Crystal record: Rh3NiGa2 (P-3m1)

The starting structure is a guess, made by putting other elements into another crystal's structure, and relaxing or resizing it with learned potentials.

Method
r2SCAN: meta-GGA DFT (VASP), gave the structure
PBEsol: plane-wave DFT (VASP), relaxed for itself
MACE-MPA-0: machine-learned potential, relaxed for itself
BEEF-vdW: plane-wave DFT (VASP), at the r2SCAN geometry

Computing times, on virtual CPUs of a shared AMD EPYC server
Method | k-points | One run
r2SCAN (VASP) | 11×11×8 | not given
PBEsol (VASP) | 11×11×8 | not given
BEEF-vdW (VASP) | 11×11×8 | not given
MACE-MPA-0 | n/a | under 1 s on 1 CPU
PBEsol+DMFT (w2dynamics) | 10×10×6 | 20 min on 8 CPUs
One run is the wall time to compute the 6-atom cell from scratch, at fixed geometry with those k-points, plus any analysis of its bands, orbitals and charges, which differs between methods. DMFT's k-points and times are for primitive cells, which can have fewer atoms, and one run covers its bands and all the iterations of its loop.

r2SCAN tends to overstate a metal's moments. BEEF-vdW is a GGA with nonlocal correlation for dispersion forces, fitted with surface chemistry in mind. The density of states is a broadened average over interpolated bands, and can be 20% or more from the value at the Fermi level itself. The spins were started parallel, and another order may lie lower.

Properties
Property | r2SCAN | PBEsol | MACE-MPA-0 | BEEF-vdW
Formation energy (eV/atom) | −0.541 | −0.489 | −0.496 | n/a
Spin moment per atom (μB) | 0.30 | 0.14 | n/a | 0.24
Volume per atom (Å³) | 13.18 | 12.96 | 13.53 | n/a
Bulk modulus (GPa) | n/a | n/a | 199 | n/a
Density of states at E_F (states/eV per atom) | 0.50 | 0.95 | n/a | 0.80

It has no band gap in r2SCAN, and the states at the Fermi level are mainly Rh d and Ni d. Dynamical mean-field theory (PBEsol+DMFT in w2dynamics; U = 8.5 eV and J = 0.93 eV on Ni d; U = 4.5 eV and J = 0.67 eV on Rh d) describes the paramagnet at 600 K. Such results depend on U and J. The paramagnet is a Fermi liquid. It has a mass enhancement of 1.8 and no large unscreened d moment.

Stability
At 0 K, MACE-MPA-0 finds no imaginary vibration in a supercell of 48 atoms.

Structure
The crystal is trigonal (P-3m1). Its primitive cell in fractional coordinates:
a, b, c = 4.208, 4.208, 5.156 Å; α, β, γ = 90°, 90°, 120°
Ni 0 0 0
Ga 0.3333 0.6667 0.6801
Ga 0.6667 0.3333 0.3199
Rh 0 0 0.5
Rh 0.3333 0.6667 0.17
Rh 0.6667 0.3333 0.83